Relaxed structures from a DFT study of interstitial H in amorphous InGaZnO4 of low density (5.53 g/cm³)

They can include metastable forms and reference structures, such as a clean host or a free molecule. Learned potentials proposed many of the starting structures, and made any amorphous part.

A periodic cell (Ga24HIn24O96Zn24, charge +1), relaxed in HSE06:
169
Lattice="13.1285 0 0 0 13.1285 0 0 0 13.1285" pbc="T T T"
Ga 11.599 0.46 0.098
O 2.843 2.344 0.067
Zn 6.144 3.651 0.055
O 1.612 8.084 0.085
In 8.699 11.768 0.052
Zn 1.533 0.535 0.26
O 10.76 11.937 0.39
O 7.91 0.49 0.482
In 5.976 10.043 0.638
O 0.415 3.956 0.712
In 10.176 6.52 0.749
O 6.361 8.062 0.76
Ga 6.134 0.55 0.867
O 2.603 5.467 0.894
O 10.779 8.562 0.869
O 5.64 5.303 1.007
O 5.359 12.014 1.024
O 13.019 0.977 1.15
O 3.903 9.612 1.165
Zn 9.273 2.855 1.261
O 10.507 4.537 1.334
Zn 0.564 5.859 1.411
O 8.029 10.541 1.649
In 3.416 11.591 1.625
Ga 2.399 8.637 1.673
Zn 9.179 9.038 1.735
Zn 3.85 1.993 1.816
Zn 12.399 8.616 1.813
O 0.805 9.8 1.913
O 2.685 0.371 1.974
Ga 4.096 5.278 2.052
Zn 0.272 2.522 2.172
O 8.847 7.208 2.296
O 5.661 1.338 2.452
In 6.66 7.047 2.534
O 12.756 6.899 2.65
O 3.803 3.647 2.845
O 9.565 2.516 3.086
O 2.319 7.655 3.154
O 4.742 6.513 3.29
O 12.677 3.747 3.414
Zn 10.791 4.04 3.368
O 2.921 10.968 3.569
Zn 1.711 0.199 3.652
O 6.968 8.888 3.699
In 7.572 10.935 3.661
O 1.606 2.092 3.947
Zn 1.044 10.352 3.858
O 5.648 11.627 3.895
Ga 5.864 0.365 3.977
O 7.459 5.779 3.995
O 7.681 0.196 4.323
In 9.31 6.752 4.344
O 10.962 8.037 4.322
Ga 12.704 7.371 4.421
Ga 3.613 7.523 4.375
Ga 8.762 1.733 4.487
O 0.689 12.114 4.629
In 3.637 3.026 4.815
Ga 4.236 10.764 4.791
O 9.246 10.895 4.775
O 4.478 1.05 4.937
Ga 0.466 3.223 4.876
O 10.345 5.087 4.933
O 0.496 8.867 4.956
Ga 6.958 4.603 5.215
O 4.502 8.954 5.185
Zn 10.179 9.373 5.434
O 7.783 2.944 5.482
O 5.206 4.29 5.631
In 6.584 8.693 5.711
O 9.871 0.999 5.772
O 1.934 3.963 5.804
O 13.061 6.099 5.766
O 8.603 8.003 5.944
Zn 9.13 12.405 5.881
O 3.105 6.671 5.971
O 12.458 3.13 6.296
Ga 1.61 5.682 6.403
O 4.212 11.648 6.388
Ga 0.926 12.368 6.439
Ga 4.034 0.465 6.677
In 11.385 4.979 6.734
Zn 0.156 9.45 6.703
O 6.918 10.547 6.721
O 2.164 0.552 6.766
O 7.717 5.134 6.864
O 11.31 9.874 6.902
O 12.393 12.897 7.029
In 11.364 1.571 7.065
O 3.889 2.451 7.059
Ga 8.218 3.386 7.306
O 1.336 10.819 7.332
Ga 5.156 3.737 7.412
Zn 2.019 2.365 7.494
O 6.204 7.662 7.486
O 9.999 3.331 7.661
In 4.281 7.016 7.709
O 10.522 6.699 7.82
In 8.266 6.916 7.756
Ga 5.561 11.461 7.772
Zn 11.274 11.644 7.873
O 9.261 11.931 7.87
O 5.322 0.156 7.998
O 6.641 2.93 8.132
Ga 8.189 10.403 8.07
O 1.491 5.698 8.256
Zn 2.797 10.197 8.431
O 4.53 5.106 8.472
O 0.062 8.581 8.561
In 11.045 8.685 8.585
O 2.896 8.178 8.65
O 8.887 8.861 8.768
O 11.937 4.784 8.907
O 4.644 10.309 8.866
O 1.067 2.563 9.027
O 11.489 1.282 9.141
Ga 1.332 7.36 9.051
Zn 5.866 1.561 9.305
O 7.025 11.15 9.317
O 11.539 10.664 9.536
Ga 10.65 5.954 9.646
Zn 8.473 12.652 9.581
O 8.722 6.129 9.689
In 10.779 3.091 9.77
In 0.714 4.419 9.842
Zn 5.874 9.375 9.867
Zn 0.271 10.173 9.853
O 1.981 10.858 10.155
In 0.139 1.223 10.341
O 4.438 2.568 10.304
O 8.805 2.854 10.284
O 7.098 0.624 10.462
In 4.35 4.652 10.498
O 11.014 7.6 10.496
O 0.798 6.842 10.746
O 6.692 8.121 10.891
In 8.757 7.951 10.952
Zn 6.095 12.18 11.031
O 12.638 3.113 11.128
O 10.501 4.781 11.186
O 1.973 0.724 11.346
O 2.282 4.54 11.267
In 8.348 4.66 11.316
O 4.162 6.577 11.344
Ga 2.629 12.089 11.272
O 9.431 12.641 11.258
O 4.315 12.82 11.333
H 8.468 10.277 11.447
O 6.251 4.803 11.463
In 11.13 11.237 11.495
Ga 3.872 1.537 11.709
Ga 12.514 7.65 11.721
O 9.331 9.859 11.668
O 12.446 12.94 11.661
In 8.562 1.489 11.822
O 12.704 9.534 11.757
Zn 2.45 6.815 12.059
O 6.972 10.921 12.167
In 5.981 6.731 12.357
O 8.571 6.513 12.48
In 11.694 3.967 12.786
O 5.346 1.855 12.948
O 10.539 1.974 12.973
O 8.042 3.279 12.989
Ga 2.062 3.969 13
O 12.191 6.331 12.973
Zn 0.972 10.047 12.995
O 2.082 11.635 13.016

A periodic cell (Ga24HIn24O96Zn24, charge -1), relaxed in r2SCAN:
169
Lattice="13.1285 0 0 0 13.1285 0 0 0 13.1285" pbc="T T T"
Ga 11.629 0.379 0.079
O 2.828 2.319 0.103
Zn 6.187 3.575 0.11
O 1.691 11.805 0.053
O 7.739 0.173 0.213
O 1.274 7.611 0.231
Zn 1.533 0.726 0.385
Zn 0.035 10.713 0.358
O 11.274 11.616 0.429
In 5.612 9.921 0.559
In 10.091 6.539 0.748
O 6.164 8.015 0.733
O 0.495 4.058 0.764
O 2.901 5.419 0.785
Zn 9.85 10.016 0.84
O 10.892 8.502 0.939
O 3.506 9.611 0.874
Ga 6.116 0.406 0.984
O 12.949 1.121 1.12
O 5.876 5.247 1.073
O 5.281 11.876 1.149
Zn 9.361 2.839 1.22
O 8.075 10.63 1.248
O 10.539 4.499 1.29
Zn 0.487 6.011 1.297
Ga 2.082 8.634 1.575
In 3.238 11.592 1.586
Zn 4.001 1.947 1.839
O 2.74 0.423 2.016
Ga 4.265 5.234 2.025
O 0.573 9.787 2.037
Zn 0.287 2.578 2.253
O 8.84 6.732 2.363
Zn 12.121 8.561 2.351
In 6.763 7.069 2.489
O 5.762 1.224 2.592
O 3.918 3.613 2.834
O 12.779 6.77 2.791
O 9.659 2.59 3.054
O 2.296 7.726 3.117
O 4.781 6.534 3.225
Zn 10.795 4.178 3.345
In 7.725 10.986 3.294
O 12.659 3.83 3.463
O 7.081 8.972 3.507
O 3.046 10.818 3.516
Zn 2.162 0.283 3.92
O 1.543 2.16 3.911
O 7.967 0.134 4.008
Zn 1.183 10.343 3.969
O 5.838 11.634 3.993
Ga 5.997 0.375 4.237
O 11.155 8.188 4.219
In 9.402 6.912 4.34
Ga 3.635 7.54 4.29
Ga 8.799 1.767 4.396
O 7.266 6.353 4.479
Ga 12.869 7.326 4.526
O 9.332 10.894 4.598
Ga 4.4 10.729 4.73
O 0.961 12.138 4.695
O 3.95 0.841 4.759
In 3.632 2.988 4.792
Ga 0.466 3.283 4.909
O 10.37 5.206 4.949
O 0.662 8.83 5.058
O 4.614 8.905 5.109
Ga 6.993 4.772 5.271
O 7.906 3.119 5.351
Zn 10.301 9.49 5.389
In 6.725 8.587 5.511
O 5.25 4.275 5.586
H 6.222 0.907 5.708
Zn 9.116 12.418 5.67
O 9.783 1.063 5.82
O 1.974 3.954 5.864
O 0.001 6.091 5.887
O 3.158 6.687 5.937
O 8.799 8.156 5.993
O 12.455 3.155 6.323
O 4.23 11.559 6.375
Ga 1.707 5.682 6.476
Ga 0.985 12.366 6.516
Ga 4.031 0.397 6.636
O 6.918 10.456 6.664
In 11.392 4.99 6.775
Zn 0.297 9.429 6.796
O 11.441 9.839 6.879
O 2.192 0.519 7.014
In 11.363 1.563 7.04
O 3.975 2.406 7
O 7.71 5.124 6.983
O 12.393 12.881 6.957
Ga 8.265 3.36 7.237
Ga 5.228 3.72 7.36
O 6.301 7.665 7.375
O 1.402 10.836 7.44
Zn 2.132 2.391 7.565
O 10.03 3.352 7.669
In 4.386 7.038 7.665
Ga 5.61 11.39 7.7
O 9.288 11.905 7.722
O 10.57 6.703 7.839
In 8.321 6.95 7.78
Zn 11.284 11.617 7.804
Ga 8.252 10.332 7.944
O 5.262 0.081 8.052
O 6.69 2.834 8.05
O 1.632 5.737 8.329
O 4.595 5.081 8.438
O 0.169 8.576 8.632
In 11.14 8.656 8.592
Zn 2.872 10.296 8.566
O 3.035 8.252 8.655
O 8.984 8.87 8.791
O 1.055 2.638 9.002
O 11.96 4.805 8.957
O 11.48 1.276 9.116
Ga 1.487 7.405 9.14
O 4.693 10.594 9.137
O 7.15 11.086 9.231
Zn 5.875 1.557 9.268
Zn 8.401 12.654 9.404
O 11.587 10.646 9.477
Ga 10.693 5.985 9.728
O 8.777 6.122 9.708
In 10.759 3.082 9.779
In 0.727 4.478 9.885
Zn 0.289 10.125 10.003
Zn 5.971 9.505 10.091
In 0.131 1.243 10.296
O 4.466 2.506 10.346
O 8.76 2.765 10.256
O 1.975 10.873 10.254
O 6.975 0.456 10.419
In 4.351 4.624 10.477
Zn 5.565 12.137 10.527
O 11.075 7.631 10.558
O 6.76 7.972 10.738
O 0.87 6.844 10.797
In 8.824 8.053 10.972
O 9.366 12.568 11.121
O 12.639 3.113 11.152
O 10.472 4.722 11.2
O 2.319 4.495 11.28
In 8.339 4.621 11.285
O 4.194 6.575 11.322
O 1.879 0.794 11.352
In 11.042 11.226 11.381
O 6.239 4.694 11.471
Ga 2.385 12.121 11.455
O 4.122 12.791 11.604
O 12.358 12.937 11.566
In 8.518 1.4 11.812
Ga 3.853 1.526 11.783
O 6.178 10.65 11.798
Ga 12.693 7.711 11.943
O 12.73 9.592 11.864
O 9.386 9.886 11.906
Zn 2.531 6.708 12.178
In 6.077 6.675 12.299
In 8.002 11.466 12.367
O 8.498 6.518 12.46
In 11.766 4.021 12.798
O 12.072 6.269 12.943
O 10.437 1.773 12.957
O 8.066 3.195 12.98
Ga 2.132 3.978 13.049
O 5.306 1.809 13.126

A periodic cell (Ga24HIn24O96Zn24, charge -1), relaxed in HSE06:
169
Lattice="13.1285 0 0 0 13.1285 0 0 0 13.1285" pbc="T T T"
O 5.273 1.812 0.002
O 1.691 11.817 0.038
Ga 11.602 0.356 0.094
O 2.801 2.31 0.078
Zn 6.198 3.571 0.112
O 7.681 0.151 0.167
O 1.273 7.592 0.24
Zn 0.048 10.71 0.345
Zn 1.514 0.726 0.383
O 11.287 11.593 0.424
In 5.507 9.896 0.471
O 0.488 4.071 0.747
O 6.145 8.032 0.743
O 2.903 5.392 0.784
In 10.057 6.543 0.761
O 3.45 9.62 0.836
Zn 9.906 10.047 0.846
Ga 6.073 0.374 0.949
O 10.855 8.478 0.988
O 12.925 1.114 1.11
O 5.873 5.251 1.068
O 5.234 11.845 1.094
Zn 9.381 2.83 1.202
O 10.534 4.505 1.25
Zn 0.493 6.006 1.322
O 8.145 10.666 1.271
Ga 2.061 8.629 1.577
In 3.212 11.595 1.581
Zn 3.991 1.932 1.849
O 2.723 0.417 2.011
Ga 4.269 5.215 2.021
O 0.571 9.791 2.031
Zn 0.241 2.57 2.256
O 8.811 6.679 2.375
Zn 12.124 8.557 2.355
In 6.751 7.068 2.498
O 5.764 1.177 2.567
O 3.941 3.598 2.836
O 12.811 6.79 2.813
O 9.622 2.639 3.057
O 2.325 7.763 3.124
O 4.779 6.52 3.218
Zn 10.773 4.199 3.345
In 7.763 10.922 3.293
O 12.63 3.851 3.444
O 7.15 8.927 3.538
O 3.066 10.822 3.498
Zn 2.135 0.313 3.921
O 1.474 2.155 3.889
O 5.889 11.62 3.934
Zn 1.204 10.347 3.978
O 7.996 0.18 4.07
Ga 6.057 0.357 4.2
O 11.126 8.175 4.216
In 9.373 6.914 4.342
Ga 3.655 7.539 4.29
Ga 8.843 1.802 4.429
O 7.253 6.338 4.487
Ga 12.835 7.338 4.544
O 9.358 10.91 4.588
O 3.909 0.901 4.749
Ga 4.444 10.726 4.679
O 0.994 12.135 4.734
In 3.61 3.021 4.801
Ga 0.464 3.333 4.884
O 10.365 5.234 4.959
O 0.619 8.851 5.048
O 4.659 8.91 5.056
Ga 6.994 4.765 5.288
O 7.91 3.116 5.392
Zn 10.301 9.487 5.389
In 6.732 8.571 5.53
O 5.254 4.266 5.598
H 6.142 0.861 5.698
O 1.988 4.097 5.664
Zn 9.147 12.447 5.654
O 9.893 1.073 5.788
O 13.11 6.144 5.926
O 3.164 6.749 5.963
O 8.796 8.145 6.004
O 12.467 3.197 6.312
O 4.297 11.566 6.311
Ga 1.707 5.719 6.452
Ga 4.094 0.383 6.574
Ga 1.033 12.344 6.553
O 6.935 10.439 6.66
In 11.391 5.007 6.775
Zn 0.288 9.421 6.803
O 11.431 9.837 6.893
In 11.431 1.583 7.041
O 3.964 2.431 7.023
O 7.708 5.141 6.994
O 12.458 12.897 7.024
O 2.292 0.42 7.105
Ga 8.266 3.388 7.265
Ga 5.222 3.74 7.371
O 6.292 7.663 7.389
O 1.43 10.795 7.439
O 10.031 3.369 7.673
In 4.385 7.04 7.686
Ga 5.625 11.386 7.676
O 9.3 11.908 7.709
In 8.32 6.957 7.79
Zn 11.3 11.622 7.805
Zn 2.301 2.18 7.865
O 10.563 6.706 7.851
Ga 8.271 10.338 7.931
O 5.299 0.08 8.014
O 6.686 2.865 8.064
O 1.622 5.727 8.311
O 4.593 5.095 8.457
O 0.159 8.561 8.641
In 11.134 8.658 8.598
Zn 2.875 10.265 8.603
O 3.036 8.221 8.695
O 8.985 8.875 8.789
O 1.011 2.612 9.027
O 11.959 4.816 8.962
O 11.47 1.308 9.114
Ga 1.473 7.385 9.136
O 4.709 10.591 9.106
Zn 5.874 1.561 9.249
O 7.158 11.082 9.21
Zn 8.399 12.643 9.405
O 11.586 10.642 9.486
Ga 10.681 5.995 9.721
O 8.766 6.131 9.713
In 10.745 3.104 9.765
In 0.723 4.469 9.865
Zn 0.283 10.105 10.014
Zn 6.003 9.514 10.07
In 0.072 1.251 10.343
O 4.434 2.516 10.328
O 8.769 2.765 10.274
O 1.969 10.857 10.271
O 6.973 0.467 10.396
In 4.361 4.637 10.489
Zn 5.574 12.146 10.513
O 11.066 7.634 10.551
O 0.868 6.838 10.799
O 6.766 7.988 10.775
In 8.825 8.046 10.978
O 9.34 12.535 11.128
O 12.613 3.136 11.159
O 10.459 4.735 11.184
O 1.845 0.787 11.324
O 2.312 4.495 11.264
In 8.338 4.613 11.29
O 4.209 6.562 11.355
In 11.02 11.221 11.374
Ga 2.373 12.132 11.438
O 6.245 4.7 11.471
O 4.105 12.812 11.555
O 12.316 12.929 11.571
In 8.509 1.382 11.808
Ga 3.843 1.536 11.777
O 6.181 10.657 11.782
Ga 12.698 7.704 11.936
O 12.724 9.575 11.87
O 9.388 9.874 11.91
Zn 2.53 6.693 12.182
In 6.09 6.672 12.316
In 8.002 11.434 12.398
O 8.495 6.515 12.458
In 11.783 4.115 12.773
O 10.369 1.688 12.98
O 8.062 3.183 12.965
Ga 2.121 3.973 13.034
O 12.051 6.296 12.95

A periodic cell (Ga24HIn24O96Zn24, charge -1), relaxed in r2SCAN:
169
Lattice="13.1285 0 0 0 13.1285 0 0 0 13.1285" pbc="T T T"
O 7.644 0.049 0.086
O 2.778 2.272 0.092
Zn 6.232 3.519 0.067
Ga 11.568 0.189 0.273
Zn 1.512 0.679 0.324
O 1.267 7.546 0.258
Zn 0.102 10.631 0.332
O 10.228 1.373 0.363
In 5.55 9.855 0.457
O 11.32 11.428 0.497
Ga 6.008 0.329 0.755
O 0.446 4.066 0.76
O 2.889 5.358 0.821
In 10.025 6.478 0.817
O 6.13 7.979 0.844
O 3.478 9.56 0.84
Zn 9.883 9.989 0.875
O 5.175 11.823 1.008
O 5.89 5.175 1.104
O 10.804 8.41 1.058
O 12.977 0.929 1.22
O 8.062 10.551 1.221
Zn 9.308 2.832 1.294
O 10.586 4.419 1.269
Zn 0.475 6.013 1.327
Ga 2.103 8.561 1.571
In 3.192 11.537 1.573
Zn 3.965 1.899 1.803
O 2.691 0.382 2.036
Zn 12.982 2.593 2.014
Ga 4.262 5.145 2.041
O 0.603 9.729 2.015
O 5.773 1.153 2.376
O 8.787 6.452 2.448
Zn 12.143 8.531 2.356
In 6.745 6.908 2.56
O 3.951 3.517 2.822
O 12.736 6.707 2.837
O 9.374 2.847 3.18
O 2.33 7.756 3.155
O 4.768 6.434 3.264
In 7.765 10.735 3.262
Zn 10.752 4.219 3.396
O 12.58 3.558 3.504
O 3.058 10.841 3.525
O 7.308 8.758 3.581
Zn 1.755 0.236 3.715
O 5.924 11.573 3.825
Ga 6.022 0.324 3.982
Zn 1.224 10.226 3.956
O 11.079 8.239 4.187
Ga 3.668 7.507 4.315
O 1.8 1.993 4.373
In 9.345 6.955 4.383
O 7.754 0.44 4.537
O 9.344 11.006 4.532
Ga 12.72 7.292 4.569
O 0.851 12.026 4.642
Ga 8.806 1.99 4.661
O 7.247 6.339 4.657
Ga 4.473 10.723 4.661
In 3.677 3.03 4.829
Ga 0.599 3.281 4.885
O 10.513 5.347 4.944
O 4.632 1.026 4.951
O 0.573 8.788 5.019
O 4.723 8.909 4.982
O 2.034 4.37 5.358
Zn 10.291 9.58 5.367
Ga 7.017 4.778 5.53
O 10.084 1.041 5.622
In 6.745 8.538 5.58
O 7.955 3.208 5.716
O 5.221 4.351 5.667
Zn 9.101 12.513 5.672
O 13.072 6.227 6.025
O 3.16 6.876 6.028
O 8.833 8.219 6.063
O 4.378 11.593 6.27
O 12.691 3.22 6.39
Ga 1.702 5.789 6.427
Ga 1.05 12.268 6.463
Ga 4.155 0.399 6.643
O 6.992 10.475 6.627
In 11.434 4.982 6.806
Zn 0.266 9.364 6.771
O 11.431 9.882 6.873
O 2.33 0.339 6.979
In 11.513 1.611 6.977
O 3.777 2.479 7.003
O 12.544 12.895 7.02
O 7.642 5.216 7.254
O 1.502 10.706 7.296
Ga 5.062 3.75 7.411
O 10.138 3.356 7.531
O 6.288 7.781 7.5
Ga 8.227 3.504 7.745
Ga 5.661 11.371 7.672
O 9.331 11.962 7.693
Zn 2.106 2.062 7.762
In 4.393 7.079 7.752
Zn 11.336 11.676 7.802
O 10.569 6.721 7.883
In 8.337 7.053 7.851
Ga 8.285 10.396 7.945
O 6.484 2.805 7.987
O 5.326 0.07 8.069
O 1.61 5.685 8.296
O 4.527 5.134 8.502
Zn 2.878 10.213 8.527
O 0.156 8.553 8.624
In 11.128 8.684 8.587
O 3.005 8.202 8.779
O 8.992 8.964 8.849
O 11.466 1.25 9.047
O 11.963 4.802 8.995
O 4.712 10.466 8.995
O 0.99 2.521 9.071
Ga 1.439 7.339 9.131
O 7.131 11.187 9.195
Zn 5.886 1.613 9.32
Zn 8.479 12.713 9.368
O 11.631 10.661 9.469
O 8.529 3.291 9.619
In 10.65 3.061 9.681
Ga 10.698 6.001 9.732
O 8.786 6.277 9.781
In 0.727 4.409 9.859
Zn 5.909 9.442 10.047
Zn 0.314 10.082 9.983
O 1.981 10.876 10.18
O 4.371 2.53 10.281
O 7.122 0.586 10.384
In 13.115 1.202 10.387
In 4.321 4.645 10.517
Zn 5.713 12.204 10.475
O 11.111 7.638 10.569
O 0.843 6.804 10.803
O 6.726 8.001 10.853
In 8.802 8.037 11.038
H 10.157 1.917 11.095
O 9.369 12.401 11.095
O 12.663 3.116 11.207
In 8.279 4.663 11.203
O 10.409 4.708 11.159
O 1.834 0.747 11.342
O 2.291 4.489 11.303
O 4.185 6.579 11.393
In 11.067 11.151 11.394
Ga 2.432 12.098 11.385
O 4.155 12.817 11.428
O 6.198 4.691 11.5
Ga 3.784 1.534 11.705
O 6.148 10.634 11.726
O 12.275 12.915 11.692
O 12.754 9.556 11.847
In 8.674 1.298 11.878
Ga 12.638 7.679 11.874
O 9.435 9.8 11.96
Zn 2.492 6.675 12.172
In 8.007 11.339 12.326
In 6.06 6.651 12.386
O 8.45 6.484 12.516
In 11.759 4.178 12.698
O 8.126 3.151 12.854
O 5.261 1.805 12.989
O 12.027 6.302 12.96
Ga 2.1 3.946 13.068
O 1.731 11.764 13.121

A periodic cell (Ga24HIn24O96Zn24, charge -1), relaxed in HSE06:
169
Lattice="13.1285 0 0 0 13.1285 0 0 0 13.1285" pbc="T T T"
O 7.58 0.033 0.038
O 2.753 2.275 0.076
Zn 6.248 3.52 0.063
Ga 11.563 0.19 0.257
Zn 1.506 0.675 0.322
O 1.287 7.525 0.276
Zn 0.123 10.624 0.32
O 10.17 1.299 0.385
In 5.461 9.831 0.394
O 11.359 11.43 0.475
O 0.447 4.093 0.731
Ga 5.977 0.31 0.762
O 2.923 5.333 0.811
In 10.009 6.476 0.826
O 6.131 8.004 0.833
O 3.434 9.572 0.816
Zn 9.956 10 0.887
O 5.159 11.791 1.004
O 5.905 5.183 1.106
O 10.802 8.385 1.09
O 12.958 0.962 1.183
O 10.6 4.418 1.241
Zn 9.334 2.822 1.282
Zn 0.454 6.023 1.321
O 8.174 10.605 1.267
Ga 2.091 8.556 1.578
In 3.183 11.543 1.579
Zn 3.961 1.903 1.801
O 2.68 0.381 2.035
Zn 12.983 2.629 1.974
Ga 4.282 5.133 2.039
O 0.6 9.726 2.01
O 5.761 1.119 2.382
O 8.775 6.473 2.449
Zn 12.15 8.516 2.374
In 6.739 6.932 2.559
O 3.97 3.514 2.836
O 12.774 6.712 2.861
O 9.378 2.844 3.177
O 4.764 6.446 3.245
O 2.351 7.832 3.187
In 7.771 10.721 3.269
Zn 10.764 4.191 3.416
O 12.591 3.538 3.502
O 3.077 10.852 3.52
O 7.278 8.765 3.589
Zn 1.763 0.238 3.731
O 5.948 11.573 3.833
Ga 6.028 0.322 3.994
Zn 1.246 10.209 3.959
O 11.066 8.209 4.199
Ga 3.685 7.508 4.323
O 1.813 1.992 4.39
In 9.338 6.925 4.388
O 9.332 10.997 4.548
O 7.753 0.46 4.551
O 7.245 6.327 4.638
Ga 12.711 7.291 4.589
Ga 8.808 1.998 4.662
Ga 4.491 10.721 4.653
O 0.869 12.015 4.654
In 3.68 3.028 4.836
Ga 0.604 3.273 4.885
O 10.519 5.34 4.949
O 4.645 1.035 4.961
O 0.542 8.797 5.03
O 4.731 8.911 4.992
O 2.033 4.362 5.363
Zn 10.282 9.559 5.367
Ga 7.01 4.781 5.527
O 10.087 1.051 5.623
In 6.747 8.538 5.588
O 7.957 3.219 5.708
O 5.221 4.349 5.669
Zn 9.103 12.522 5.664
O 13.073 6.214 6.028
O 3.167 6.862 6.028
O 8.821 8.191 6.052
O 4.39 11.599 6.254
O 12.681 3.212 6.377
Ga 1.703 5.782 6.425
Ga 1.043 12.268 6.471
Ga 4.156 0.39 6.637
O 6.985 10.46 6.645
In 11.436 4.976 6.807
Zn 0.25 9.378 6.782
O 11.409 9.873 6.885
O 2.335 0.332 6.973
In 11.511 1.613 6.974
O 3.78 2.486 7.007
O 12.533 12.896 7.018
O 7.657 5.227 7.237
O 1.48 10.717 7.325
Ga 5.057 3.759 7.412
O 10.14 3.361 7.522
O 6.282 7.75 7.483
Ga 8.23 3.52 7.731
Ga 5.646 11.362 7.675
O 9.322 11.962 7.704
Zn 2.118 2.041 7.772
In 4.388 7.08 7.75
Zn 11.33 11.667 7.802
O 10.566 6.719 7.883
In 8.335 7.054 7.85
O 6.486 2.829 7.984
Ga 8.277 10.405 7.953
O 5.316 0.063 8.067
O 1.591 5.677 8.291
O 4.524 5.14 8.507
Zn 2.868 10.19 8.543
O 0.14 8.546 8.628
In 11.117 8.683 8.589
O 2.987 8.173 8.766
O 8.985 8.966 8.838
O 4.715 10.402 8.947
O 11.484 1.288 9.041
O 11.961 4.802 8.994
O 1.012 2.513 9.087
Ga 1.419 7.327 9.123
O 7.117 11.187 9.203
Zn 5.877 1.619 9.296
Zn 8.478 12.7 9.387
O 11.624 10.657 9.477
O 8.538 3.327 9.6
In 10.637 3.069 9.668
Ga 10.688 6.002 9.716
In 0.728 4.394 9.842
O 8.781 6.293 9.781
Zn 5.942 9.469 10.047
Zn 0.311 10.078 9.983
O 1.985 10.862 10.2
O 4.386 2.548 10.307
O 7.132 0.613 10.366
In 13.109 1.224 10.398
In 4.334 4.659 10.519
Zn 5.764 12.247 10.534
O 11.105 7.634 10.554
O 0.844 6.82 10.805
O 6.737 8.026 10.889
In 8.804 8.033 11.046
H 10.134 1.909 11.087
O 10.405 4.71 11.139
O 9.348 12.376 11.121
O 12.666 3.134 11.208
In 8.282 4.663 11.196
O 1.827 0.74 11.328
O 2.291 4.506 11.287
O 4.204 6.574 11.409
In 11.06 11.155 11.389
Ga 2.436 12.106 11.378
O 4.155 12.832 11.422
O 6.21 4.704 11.502
Ga 3.778 1.544 11.711
O 6.165 10.648 11.74
O 12.249 12.932 11.669
Ga 12.623 7.681 11.846
O 12.752 9.548 11.843
In 8.665 1.278 11.89
O 9.449 9.787 11.967
Zn 2.496 6.67 12.163
In 6.074 6.652 12.392
In 8.026 11.307 12.388
O 8.465 6.478 12.511
In 11.767 4.229 12.665
O 8.133 3.142 12.839
O 5.23 1.81 13.028
Ga 2.104 3.956 13.049
O 12.013 6.325 12.951
O 1.743 11.773 13.116
